Relaxed structures: P-6m2 MoP(10-10) on P42/mnm ZnF2(110)

2 cells of MoP(10-10) on 1 of ZnF2(110), with [0001] along [001]; the film is strained by +2.5% and −1.5% in the plane and +0.1% along its normal. The learned potential PET-MAD placed the film on the substrate, for up to three pairs of terminations. DFT then relaxed up to 6 Å on each side of the interface, with the rest of the substrate held and the rest of the film rigid, and the same atoms of each slab alone.

The strained slab of P-6m2 MoP(10-10) alone (10 Mo and 10 P atoms), relaxed in r2SCAN+rVV10:
20
Lattice="3.132 0 0 0 6.6227 0 0 0 25.6" pbc="T T F"
P 0.004 0.007 6.816
P 0.004 3.319 6.816
Mo 1.571 1.663 7.826
Mo 1.571 4.974 7.826
P 0.004 1.663 9.659
P 0.004 4.974 9.659
Mo 1.57 0.007 10.571
Mo 1.57 3.319 10.571
P 0.004 0.007 12.439
P 0.004 3.319 12.439
Mo 1.571 1.663 13.362
Mo 1.571 4.974 13.362
P 0.002 1.664 15.237
P 0.002 4.975 15.237
Mo 1.57 0.006 16.156
Mo 1.57 3.318 16.156
P 0.004 0.003 18.069
P 0.004 3.315 18.069
Mo 1.57 1.66 18.749
Mo 1.57 4.971 18.749
